Relaxed structures: amorphous C56H44 at 2.476 g/cm³

A learned potential made each cell by melting and quenching, and DFT then relaxed it at 0 K.

A cell of the glass, at a fixed density (C81H64), relaxed in r2SCAN+rVV10:
145
Lattice="8.861 0 0 0 8.861 0 0 0 8.861" pbc="T T T"
H 4.691 2.603 0.147
C 5.755 2.437 0.178
H 3.055 4.697 0.179
C 5.734 4.741 0.196
C 5.792 8.85 0.166
C 8.546 4.996 0.34
C 2.808 5.735 0.341
H 1.208 0.338 0.438
C 4.174 6.536 0.458
H 2.515 8.766 0.587
C 1.602 2.763 0.765
C 7.923 3.674 0.75
H 6.069 7.976 0.816
C 8.206 0.587 0.908
C 6.341 3.61 0.893
C 3.528 8.789 0.855
C 5.973 1.2 0.979
H 2.283 3.532 1.012
C 5.313 5.736 0.968
H 3.485 1.978 1.095
H 7.615 6.708 1.232
C 0.923 7.026 1.209
C 0.692 0.559 1.34
H 3.762 3.535 1.277
C 8.54 6.111 1.284
C 7.277 1.208 1.592
C 1.266 1.846 1.649
C 3.901 7.547 1.577
C 3.724 1.125 1.684
H 8.346 3.311 1.688
C 2.072 6.068 1.66
H 1.11 4.192 1.771
H 4.847 7.762 2.045
C 5.084 1.176 2.166
C 4.086 3.895 2.231
H 3.924 4.95 2.163
C 0.814 8.191 2.191
C 5.604 3.559 2.336
C 1.307 5.015 2.415
C 5.716 5.889 2.445
H 3.013 1.078 2.468
C 3.041 6.821 2.514
H 7.6 8.026 2.54
H 1.671 1.899 2.602
C 8.77 5.524 2.631
H 6.372 6.749 2.606
H 5.355 0.253 2.671
H 8.089 4.697 2.788
H 1.725 8.255 2.779
H 4.764 6.208 2.94
C 7.091 1.647 3.002
C 5.656 2.245 3.037
H 2.722 2.547 3.087
C 6.069 4.669 3.134
C 8.52 7.91 3.107
C 3.115 3.501 3.343
H 3.949 8.706 3.347
H 6.968 0.68 3.492
H 8.007 3.453 3.623
C 2.003 4.507 3.596
H 1.177 2.598 3.708
C 8.517 6.52 3.676
C 7.959 2.417 3.909
C 2.928 6.76 3.913
H 8.476 8.655 3.865
H 0.71 0.972 4.031
H 7.521 6.33 4.025
H 2.66 0.629 4.145
C 0.483 2.005 4.233
H 1.244 4.012 4.164
C 3.621 0.15 4.309
C 2.418 5.625 4.45
C 5 2.409 4.458
H 0.331 6.345 4.498
C 3.795 3.308 4.626
C 6.349 4.523 4.578
H 0.994 7.884 4.648
H 5.549 0.381 4.733
H 5.435 7.152 4.709
H 7.402 4.727 4.787
C 4.68 1.005 4.923
H 4.188 4.294 4.866
C 3.418 7.701 5.009
H 6.726 1.298 5.109
H 5.836 5.323 5.063
H 7.574 8.785 5.126
C 7.206 2.248 5.208
H 7.072 7.18 5.151
C 6.03 3.192 5.315
H 4.416 5.938 5.402
C 4.696 6.975 5.492
H 8.801 4.452 5.647
H 0.86 0.353 5.69
H 2.382 1.022 5.666
C 0.646 2.336 5.666
C 1.024 8.169 5.679
C 2.334 5.467 5.84
C 7.434 7.954 5.793
C 2.994 3.041 5.926
H 4.491 1.019 5.986
C 0.681 3.753 6.011
C 2.385 7.788 6.142
C 2.013 1.886 6.153
H 8.826 6.465 6.201
H 5.73 0.151 6.305
H 8.161 0.864 6.343
C 8.187 1.932 6.274
C 2.07 4.15 6.263
H 6.967 5.683 6.304
C 8.747 7.531 6.411
C 2.287 6.437 6.747
C 6.35 8.256 6.741
C 5.453 3.405 6.798
H 2.764 8.525 6.838
C 5.398 7.093 6.866
C 4.023 2.934 6.999
C 6.288 5.902 7.106
H 5.937 1.465 7.217
H 4.074 1.903 7.282
H 8.848 5.544 7.254
C 1.153 3.929 7.415
H 4.418 5.102 7.433
C 7.659 2.507 7.499
H 3.486 7.114 7.526
H 1.209 0.652 7.561
C 1.758 1.572 7.585
C 6.22 2.418 7.633
C 5.446 4.756 7.552
H 4.229 0.575 7.755
H 8.56 0.805 7.846
H 3.613 3.425 7.878
C 8.736 7.64 7.929
C 0.604 5.129 8.04
H 6.91 6.138 7.95
C 4.401 7.312 8.016
C 6.739 8.764 7.997
C 1.786 6.142 8.117
H 2.649 1.372 8.157
C 1.046 2.729 8.285
H 8.088 6.856 8.255
C 8.067 0.051 8.413
H 1.867 8.134 8.405
C 8.415 2.814 8.512
C 4.421 8.702 8.526
C 1.158 7.366 8.627

A cell of the glass, at a fixed density (C82H64), relaxed in r2SCAN+rVV10:
146
Lattice="8.8951 0 0 0 8.8951 0 0 0 8.8951" pbc="T T T"
H 4.043 5.293 0
H 8.48 7.017 0.009
C 5.708 3.261 0.111
H 6.698 5.395 0.242
H 6.033 0.743 0.399
H 1.894 5.908 0.383
C 5.019 7.133 0.445
C 7.165 3.068 0.491
H 3.409 8.463 0.522
H 5.974 6.662 0.552
H 8.599 0.152 0.656
H 7.257 2.023 0.736
C 2.604 6.666 0.731
C 3.999 6.052 0.775
C 0.686 8.835 0.996
C 0.969 3.322 1.22
H 1.98 3.701 1.238
H 0.228 6.734 1.235
H 3.247 0.952 1.278
H 3.808 2.98 1.272
C 5.797 0.508 1.422
C 4.869 2.995 1.411
C 4.998 8.183 1.462
H 7.793 0.929 1.617
H 7.279 6.356 1.623
C 7.549 3.9 1.666
C 0.688 7.574 1.728
C 0.007 4.315 1.77
H 7.444 8.148 1.938
C 7.138 0.266 2.132
C 2.69 0.63 2.149
C 1.226 0.847 2.058
C 4.195 5.401 2.145
C 2.047 7.073 2.08
C 5.345 1.76 2.15
H 8.548 2.151 2.186
C 0.725 2.232 2.268
C 5.105 4.176 2.39
H 6.289 2.155 2.459
C 6.566 4.548 2.548
C 0.426 5.28 2.624
C 7.029 5.991 2.609
H 0.123 7.758 2.611
C 2.891 4.884 2.65
C 2.92 8.138 2.744
C 1.781 5.789 2.826
C 4.472 7.874 2.759
H 0.868 0.375 2.961
H 6.313 6.651 3.04
H 7.348 2.668 3.243
C 4.479 6.473 3.185
C 3.219 1.176 3.39
C 8.284 5.959 3.427
C 4.695 1.33 3.451
H 2.839 2.131 3.545
C 3.028 3.855 3.462
C 7.378 0.552 3.599
H 6.728 4.196 3.576
H 8.579 6.954 3.747
H 8.395 0.219 3.78
C 0.911 2.459 3.774
C 4.471 3.732 3.761
H 1.831 6.06 3.87
C 5.076 8.8 3.858
H 1.353 1.518 4.046
C 7.343 2.054 4.165
C 2.849 8.761 4.193
C 1.958 3.425 4.369
H 6.759 7.556 4.386
C 6.464 8.598 4.37
C 4.893 2.447 4.509
C 4.529 6.179 4.48
H 8.116 4.169 4.634
C 8.663 2.348 4.719
H 1.415 4.295 4.739
C 8.109 5.239 4.711
H 0.764 8.65 4.713
C 4.605 4.777 4.825
C 4.137 8.547 4.952
C 6.256 2.436 5.071
H 7.161 5.554 5.113
H 1.574 6.354 5.13
C 1.747 8.559 5.167
H 5.523 4.535 5.319
H 6.489 0.056 5.387
C 2.479 2.572 5.441
H 0.003 5.531 5.384
H 3.808 4.597 5.526
C 4.381 7.163 5.587
C 3.889 2.2 5.68
H 8.522 0.261 5.82
C 1.82 7.151 5.811
C 4.189 0.726 5.99
C 0.047 2.315 6.019
H 7.791 6.928 6.018
H 6.362 5.318 6.242
H 5.206 0.742 6.348
C 1.482 2.066 6.405
C 3.165 6.9 6.447
H 6.319 7.701 6.408
C 1.849 0.532 6.465
C 6.524 2.82 6.514
H 6.627 3.891 6.542
H 2.639 4.421 6.5
H 0.965 4.661 6.479
C 5.481 7.127 6.725
H 4.254 3.969 6.843
H 8.339 4.785 6.791
C 8.45 8.842 6.848
H 3.221 5.905 6.851
C 8.281 7.36 6.867
C 3.241 0.354 7.014
C 7.831 2.31 7.05
C 0.887 7.215 6.965
C 4.159 2.929 7.075
C 1.764 4.355 7.113
C 5.944 5.758 7.113
H 6.555 0.601 7.163
H 5.085 5.163 7.381
C 0.954 8.685 7.371
C 7.543 0.877 7.487
C 5.457 2.55 7.647
C 3.422 7.878 7.56
C 1.696 2.958 7.659
H 1.178 6.53 7.734
C 8.159 4.709 7.844
H 3.424 0.974 7.859
H 5.403 1.5 7.886
H 1.887 5.032 7.94
C 4.865 7.748 7.942
H 5.235 8.757 8.063
C 3.098 2.878 8.16
C 8.148 3.248 8.238
C 7.046 5.674 8.154
C 7.686 7.012 8.188
H 0.108 5.137 8.366
H 7.001 7.787 8.497
H 7.55 0.775 8.557
H 1.982 0.935 8.734
C 0.611 2.79 8.728
H 3.25 3.783 8.739
C 1.537 8.854 8.72
H 0.455 1.734 8.844
H 5.53 4.304 8.827
C 2.675 7.908 8.821
H 3.264 2.081 8.867

A cell of the glass, at a fixed density (C81H64), relaxed in r2SCAN+rVV10:
145
Lattice="8.861 0 0 0 8.861 0 0 0 8.861" pbc="T T T"
H 7.005 5.894 0.12
C 3.155 7.368 0.089
H 4.796 0.854 0.189
C 2.704 8.717 0.177
C 5.692 1.361 0.497
H 2.213 2.898 0.482
C 5.436 2.883 0.514
H 2.514 4.584 0.504
C 6.375 5.202 0.645
C 4.962 5.602 0.558
H 7.91 6.994 0.564
C 7.798 8.071 0.628
C 1.352 2.286 0.721
H 4.863 6.632 0.876
H 1.467 6.747 0.904
C 0.266 8.674 0.884
H 3.587 1.488 1.074
C 0.203 3.226 1.07
C 2.527 6.606 1.133
H 7.845 1.716 1.168
H 3.538 3 1.209
C 2.751 5.165 1.384
H 8.734 5.272 1.435
C 3.027 0.663 1.457
C 4.45 3.372 1.644
C 4.206 4.863 1.592
H 6.699 5.199 1.689
H 6.096 7.426 1.709
C 6.816 8.239 1.707
C 6.171 0.763 1.772
C 0.414 4.45 1.849
H 0.305 6.655 1.836
C 1.744 1.328 1.879
C 0.557 0.478 1.988
H 4.321 7.973 1.975
C 7.347 1.571 2.088
H 2.638 7.138 2.064
H 6.425 3.515 2.18
C 1.745 4.73 2.41
C 8.546 3.379 2.55
H 4.588 5.307 2.487
C 3.968 8.856 2.505
C 7.121 2.892 2.691
H 1.914 1.849 2.792
H 2.125 3.826 2.841
H 1.07 7.726 2.848
C 8.323 0.725 2.933
C 0.528 6.797 2.865
C 5.296 0.648 2.978
H 3.291 2.405 3.105
C 4.246 2.907 3.135
C 7.449 8.298 3.05
H 4.294 6.56 3.287
C 1.44 5.769 3.442
H 5.68 5.324 3.634
H 7.47 6.255 3.631
C 8.162 7.105 3.592
H 2.228 8.261 3.571
H 1.401 2.807 3.74
H 3.426 4.828 3.654
H 2.368 6.293 3.681
C 5.138 1.897 3.814
C 0.34 2.9 3.806
C 3.303 8.39 3.756
C 6.225 8.575 3.856
C 6.509 2.547 4.045
H 5.705 7.625 4.038
C 4.034 4.065 4.091
C 3.922 7.124 4.118
C 8.686 1.512 4.185
C 5.319 4.729 4.482
H 2.485 1.227 4.653
H 0.59 8.265 4.697
H 0.583 1.022 4.786
C 6.392 3.799 4.798
C 1.015 5.23 4.765
C 3.284 0.522 4.896
C 7.397 1.623 4.908
C 0.154 3.979 4.871
C 8.71 7.495 4.923
H 2.301 3.183 4.954
C 6.727 0.257 5.139
C 4.512 1.38 5.188
C 3.27 3.548 5.249
C 7.654 4.445 5.171
H 1.931 4.966 5.233
H 7.567 5.5 5.321
C 4.013 6.587 5.439
H 6.022 6.346 5.525
C 5.172 5.681 5.633
C 0.55 6.377 5.579
H 3.091 6.003 5.652
H 1.983 7.976 5.718
H 0.507 3.509 5.779
C 7.646 8.06 5.792
C 5.607 0.644 6.041
C 4.001 2.543 6.002
H 3.117 4.338 5.977
H 7.007 7.215 5.996
C 2.826 8.548 6.057
H 1.457 1.564 6.214
C 6.921 3.66 6.177
C 7.386 2.275 6.27
H 4.853 3.11 6.292
C 3.911 7.611 6.522
H 8.675 0.593 6.828
H 8.336 2.232 6.768
H 2.481 0.275 6.865
C 0.918 6.482 6.856
C 5.051 8.457 6.938
C 6.279 1.597 7.003
C 5.279 5.107 7.007
C 1.722 2.079 7.128
H 1.229 3.034 7.053
C 8.261 8.494 7.068
H 1.799 4.548 7.179
H 2.589 6.36 7.217
C 3.198 2.35 7.26
H 5.561 2.331 7.276
C 6.231 4.229 7.328
H 7.909 5.146 7.354
H 6.323 6.778 7.524
H 4.532 0.225 7.64
C 0.536 7.68 7.646
C 1.095 5.216 7.666
C 3.499 6.764 7.711
H 3.249 3.313 7.759
H 3.69 1.692 7.949
C 8.637 4.614 7.936
C 6.026 7.763 7.85
C 4.339 5.535 8.033
H 3.614 4.727 8.086
H 0.018 1.615 8.152
C 7.225 8.576 8.186
H 3.179 0.385 8.251
C 6.729 1.103 8.313
C 1.058 1.452 8.321
H 0.093 7.062 8.408
H 7.536 1.765 8.559
H 4.755 3.026 8.556
H 1.539 5.475 8.6
C 1.208 8.787 8.625
C 8.138 3.73 8.821
C 6.581 3.87 8.806
H 5.477 7.644 8.767

A cell of the glass, at a fixed density (C82H64), relaxed in r2SCAN+rVV10:
146
Lattice="8.8951 0 0 0 8.8951 0 0 0 8.8951" pbc="T T T"
H 4.289 6.682 0.071
H 1.238 6.756 0.163
C 6.319 0.029 0.253
H 8.602 1.508 0.284
C 3.755 3.326 0.328
H 4.898 5.119 0.32
C 2.172 7.245 0.271
H 2.944 0.889 0.381
C 1.356 3.575 0.418
H 8.778 8.485 0.401
H 8.122 3.897 0.533
H 6.277 5.49 0.466
H 7.658 6.408 0.556
C 6.61 6.493 0.681
H 5.468 0.441 0.754
H 1.345 2.584 0.854
H 4.234 8.477 0.936
C 4.287 4.563 0.985
H 7.031 8.789 1.03
H 1.592 4.255 1.228
H 3.458 5.213 1.225
C 4.142 2.187 1.346
H 8.736 6.571 1.385
C 0.153 8.604 1.442
H 1.218 8.706 1.446
H 7.621 1.366 1.54
H 6.237 2.645 1.535
C 2.706 7.214 1.476
H 0.08 4.997 1.745
C 3.862 7.977 1.801
H 2.24 1.297 1.901
H 0.399 1.7 1.947
C 8.51 0.967 2.002
C 6.319 6.967 2.03
C 5.308 2.734 2.098
H 1.912 5.434 2.143
C 8.718 7.322 2.133
H 8.235 2.909 2.175
C 4.966 4.151 2.233
C 3.235 1.472 2.297
H 5.708 0.329 2.43
H 7.412 5.227 2.501
C 2.129 6.418 2.555
C 5.002 7.309 2.579
C 8.428 4.892 2.664
H 1.621 3.285 2.848
C 7.376 7.453 2.754
C 3.715 0.163 2.886
H 8.219 0.896 3.015
H 5.474 2.162 2.978
C 8.446 3.487 3.047
H 3.064 2.224 3.062
C 0.824 6.876 3.138
C 5.152 8.701 3.203
H 1.301 8.834 3.218
C 4.916 4.819 3.37
H 6.502 3.311 3.484
H 2.943 4.206 3.534
C 4.499 6.231 3.528
C 0.89 3.275 3.651
C 3.015 6.21 3.748
H 3.052 8.748 3.677
H 1.715 1.314 3.836
C 0.243 5.642 3.766
C 0.946 8.112 3.929
C 7.325 8.23 3.906
C 7.394 3.283 4.048
H 4.164 2.116 4.131
C 0.976 1.937 4.285
C 2.633 4.879 4.334
C 6.085 8.888 4.319
H 8.378 6.004 4.425
H 2.863 7.027 4.439
C 1.156 4.563 4.485
H 4.933 6.528 4.488
C 8.587 8.625 4.564
C 4.914 4.115 4.712
H 1.697 8.042 4.67
C 8.657 1.23 4.772
C 6.077 1.403 4.849
C 4.94 2.454 4.79
C 7.418 2.033 4.907
C 7.28 4.359 5.029
H 2.677 2.645 5.122
C 6.002 4.845 5.336
H 2.315 0.311 5.396
H 3.847 8.166 5.423
C 3.551 4.474 5.455
H 1.859 6.571 5.487
H 7.623 6.818 5.606
H 8.591 8.23 5.568
C 0.793 1.64 5.73
C 5.762 0.192 5.792
H 7.507 2.377 5.913
C 0.7 4.306 5.947
H 0.248 6.738 5.852
C 3.133 3.147 5.964
C 8.17 4.587 5.971
C 4.387 2.383 6.138
C 5.873 5.937 6.111
C 1.677 0.535 6.231
C 4.34 8.749 6.21
H 7.707 0.448 6.331
H 3.239 6.388 6.251
C 1.206 6.701 6.313
H 6.311 3.215 6.405
C 3.808 1.145 6.508
C 7.149 6.541 6.536
C 0.82 2.877 6.605
C 3.587 5.441 6.637
C 6.817 0.134 6.82
C 5.478 2.987 7.018
C 1.219 5.35 7.042
C 1.428 8.046 6.99
C 2.243 2.784 7.126
C 2.536 1.317 7.203
H 7.734 3.202 7.159
C 7.764 5.339 7.165
C 4.89 5.884 7.172
H 5.067 3.902 7.373
C 7.092 7.689 7.429
H 0.545 8.183 7.596
C 4.018 8.16 7.606
H 8.834 0.759 7.659
C 8.615 2.841 7.65
H 6.974 4.805 7.688
C 2.559 5.043 7.681
H 5.319 5.133 7.828
H 8.066 7.756 7.908
C 0.076 5.25 8.019
C 2.519 8.125 8.039
C 6.778 1.035 8.089
C 4.799 7.044 8.089
H 4.391 0.049 8.244
C 8.256 1.49 8.182
H 4.054 1.566 8.191
C 5.923 2.293 8.243
C 2.517 3.635 8.346
C 2.288 0.636 8.487
H 2.685 5.746 8.495
C 6.149 7.519 8.563
C 0.033 3.887 8.691
H 1.285 0.817 8.803
H 6.524 3.029 8.785
H 0.104 6.009 8.773
C 4.599 2.162 8.86

A cell of the glass, at a fixed density (C81H64), relaxed in r2SCAN+rVV10:
145
Lattice="8.861 0 0 0 8.861 0 0 0 8.861" pbc="T T T"
H 4.765 8.199 0.047
H 3.847 1.871 0.196
C 5.524 3.855 0.207
C 8.143 5.949 0.335
C 2.229 0.435 0.431
H 4.211 5.432 0.374
H 4.881 3.036 0.455
C 0.586 5.183 0.581
C 1.435 8.116 0.615
H 0.4 1.219 0.67
C 0.316 3.698 0.699
C 1.617 2.906 0.752
H 3.178 0.383 0.95
C 1.363 1.49 1.041
C 7.255 1.679 0.998
C 6.908 0.24 1.1
H 6.328 2.221 1.076
H 3.484 7.532 1.073
H 3.363 3.981 1.151
H 2.425 5.996 1.173
H 7.673 6.318 1.235
H 6.198 5.464 1.329
H 4.907 0.62 1.469
C 6.113 4.405 1.455
H 5.871 6.96 1.484
H 7.684 8.493 1.519
H 8.62 3.518 1.597
H 7.103 4.03 1.643
C 2.586 3.519 1.734
H 7.876 2.042 1.796
H 4.601 2.235 1.843
C 1.597 5.672 1.784
C 0.946 8.02 1.912
C 5.716 0.136 2.001
H 1.339 1.297 2.078
C 3.874 7.409 2.067
H 8.797 8.296 2.117
C 5.329 7.553 2.214
H 3.096 2.76 2.289
H 3.456 0.537 2.429
H 4.363 4.858 2.372
H 3.59 6.43 2.408
C 5.176 4.171 2.595
H 0.573 2.685 2.72
C 4.738 2.805 2.743
C 2.134 4.575 2.651
H 8.519 4.671 2.732
C 1.185 6.795 2.713
H 8.579 0.938 2.783
H 6.99 5.808 2.868
C 3.283 8.457 2.941
H 6.836 1.57 2.955
H 2.582 1.702 3.084
H 7.195 3.202 3.134
H 3.032 5.013 3.082
C 1.819 8.266 3.052
C 6.002 0.976 3.216
H 5.566 4.513 3.536
C 0.194 6.431 3.617
C 5.517 6.998 3.597
C 0.89 2.753 3.746
C 0.025 4.964 3.721
C 8.669 0.766 3.846
H 4.769 6.223 3.767
C 6.807 6.384 3.775
C 1.951 1.736 3.941
C 5.077 2.008 3.867
C 1.31 4.193 3.871
C 7.962 7.254 3.912
C 1.241 0.378 4.067
C 7.374 3.079 4.193
C 7.715 8.564 4.167
H 3.831 3.746 4.298
C 3.917 8.639 4.322
C 6.357 0.219 4.41
C 8.549 2.168 4.447
H 2.866 6.266 4.545
C 5.289 8.043 4.59
C 7.868 4.438 4.664
C 4.08 1.206 4.825
C 6.806 5.394 4.793
C 6.095 2.646 4.881
H 3.259 8.064 4.943
H 1.37 0.053 5.091
C 2.863 2.021 5.054
C 3.276 3.458 5.183
C 2.092 4.38 5.189
C 2.537 5.812 5.478
C 6.265 1.298 5.593
H 8.321 4.356 5.65
C 5.805 5.158 5.6
H 1.187 7.492 5.587
H 7.873 0.169 5.812
C 8.569 2.06 5.918
C 5.66 3.743 5.93
H 0.402 5.995 5.852
H 2.389 1.748 5.989
H 1.409 4.057 5.972
C 1.318 6.536 6.047
C 5.448 7.618 6.027
C 4.86 1.126 6.143
H 6.516 7.719 6.245
H 2.702 8.491 6.183
C 7.535 1.065 6.325
H 0.685 1.827 6.313
H 8.286 3.008 6.323
C 4.241 3.546 6.377
C 5.117 6.213 6.384
H 0.682 0.09 6.648
C 3.636 5.959 6.598
H 6.323 3.505 6.767
H 8.339 7.793 6.811
C 4.719 8.675 6.866
C 4.427 2.248 7.087
H 7.715 6.178 7.092
C 3.237 8.422 7.11
C 3.751 4.646 7.317
H 1.704 1.014 7.39
H 0.556 4.85 7.43
C 0.038 8.526 7.403
C 1.566 6.618 7.54
H 0.383 3.133 7.567
C 3.03 6.992 7.567
C 7.756 0.664 7.743
H 5.323 2.378 7.665
H 7.442 4.599 7.683
C 2.6 0.712 7.907
C 2.458 4.282 7.89
C 7.265 5.644 7.938
C 5.734 5.957 7.85
C 3.361 1.984 8.082
C 1.333 5.237 8.093
C 5.302 8.849 8.233
C 2.372 3.05 8.343
C 0.782 7.649 8.299
C 8.589 3.022 8.398
H 6.31 3.49 8.433
C 4.765 4.945 8.426
H 5.553 6.857 8.395
H 7.025 7.656 8.395
C 6.741 8.679 8.511
H 5.072 0.967 8.596
C 7.907 1.892 8.575
H 3.433 6.848 8.555
H 8.682 6.998 8.838

A cell of the glass, at a fixed density (C82H64), relaxed in r2SCAN+rVV10:
146
Lattice="8.8951 0 0 0 8.8951 0 0 0 8.8951" pbc="T T T"
C 4.948 2.862 0.036
H 3.995 2.38 0.181
H 2.71 8.579 0.248
C 4.809 4.34 0.286
H 4.794 7.841 0.275
C 7.477 4.234 0.376
C 6.884 7.503 0.423
C 1.23 4.743 0.497
C 8.248 1.751 0.555
C 7.257 2.72 0.592
H 1.224 3.726 0.842
H 2.728 6.865 0.828
C 3.629 6.267 0.911
C 6.108 6.319 0.857
C 4.818 7.085 1.046
C 5.766 0.823 1.064
C 5.913 2.38 1.122
H 8.382 6.66 1.118
H 3.686 0.307 1.244
C 0.54 8.369 1.273
C 8.204 0.44 1.417
C 1.969 1.455 1.427
H 2.909 3.337 1.382
C 6.894 8.641 1.386
C 4.428 4.25 1.704
C 1.107 5.555 1.74
C 0.311 6.924 1.747
C 4.575 0.355 1.844
H 0.419 2.836 1.757
C 7.599 4.675 1.817
C 1.449 0.388 2.035
C 2.621 2.583 2.119
C 3.653 5.423 2.141
C 6.707 5.797 2.112
C 4.95 7.886 2.31
C 5.386 3.351 2.367
H 8.249 0.736 2.457
H 3.554 2.251 2.547
C 0.006 4.714 2.484
H 2.663 7.637 2.605
H 4.36 1.005 2.656
H 7.654 2.248 2.746
C 0.445 3.323 2.709
C 6.441 4.399 2.703
C 2.273 5.593 2.739
C 6.399 8.004 2.696
H 4.296 5.84 2.925
H 6.407 1.371 3.096
C 7.177 6.778 3.137
C 8.758 6.945 3.133
H 4.353 7.524 3.117
C 1.829 3.233 3.213
C 2.26 6.986 3.372
H 6.459 8.776 3.393
C 1.255 0.32 3.504
C 8.406 2.485 3.496
C 4.96 2.677 3.642
C 8.812 5.545 3.714
C 2.15 4.576 3.793
C 0.962 7.718 3.842
H 3.34 8.787 3.853
C 5.831 1.532 3.987
H 1.798 2.548 4.041
C 0.204 1.26 4.053
H 3.003 1.532 4.107
C 2.589 0.554 4.23
H 5.348 0.6 4.213
C 6.738 4.417 4.157
H 2.95 6.97 4.205
C 7.457 5.712 4.289
H 3.068 4.552 4.375
H 7.173 8.406 4.395
H 5.202 6.903 4.527
C 7.585 3.152 4.559
C 0.993 5.064 4.589
C 4.62 3.366 4.772
H 5.075 5.474 4.786
H 0.904 7.621 4.917
C 5.505 4.529 5.028
C 6.75 2.015 5.078
H 4.426 8.274 5.146
H 0.606 4.287 5.194
H 1.309 5.869 5.234
H 2.455 0.347 5.282
H 7.501 6.108 5.267
H 8.209 3.444 5.379
C 7.276 8.439 5.439
H 4.613 0.83 5.451
C 0.127 1.118 5.501
C 4.921 7.373 5.457
H 2.921 2.531 5.585
H 1.282 2.905 5.572
H 3.565 5.703 5.621
H 8.172 7.857 5.556
H 0.633 0.199 5.753
C 7.562 0.969 5.812
H 6.144 2.472 5.814
C 3.922 2.703 5.926
C 3.886 6.54 6.229
C 6.194 7.736 6.191
C 0.915 2.159 6.252
H 2.266 4.403 6.285
C 4.493 1.367 6.353
H 7.04 4.129 6.462
C 6.009 4.44 6.473
H 8.578 4.693 6.526
H 1.795 1.645 6.626
H 7.728 6.227 6.587
C 2.633 7.244 6.689
H 5.485 1.49 6.757
H 3.826 3.393 6.76
H 7.323 1.109 6.869
H 5.494 3.637 6.947
C 1.595 6.359 6.881
H 0.586 6.696 6.946
H 0.051 8.195 6.852
H 5.92 8.47 6.933
C 1.727 4.899 7.082
C 6.869 6.67 7.065
H 8.001 2.697 7.221
C 2.667 8.559 7.171
C 3.899 0.447 7.332
C 0.331 4.321 7.307
C 0.18 2.819 7.368
C 5.92 5.567 7.436
C 4.505 6.104 7.517
H 4.682 8.633 7.556
C 8.577 8.363 7.835
H 8.384 0.524 7.886
H 4.648 7.076 7.946
H 5.373 2.551 7.996
C 7.422 7.522 8.126
H 3.827 0.967 8.265
H 2.486 2.054 8.308
H 2.652 3.585 8.361
C 2.411 4.644 8.381
C 1.969 8.874 8.388
H 8.541 5.888 8.512
C 0.445 2.054 8.618
C 8.786 4.842 8.619
C 3.756 5.323 8.608
H 1.122 7.062 8.626
C 0.817 8.107 8.739
C 1.756 1.462 8.843
H 5.628 0.674 8.888
C 6.155 5.076 8.856
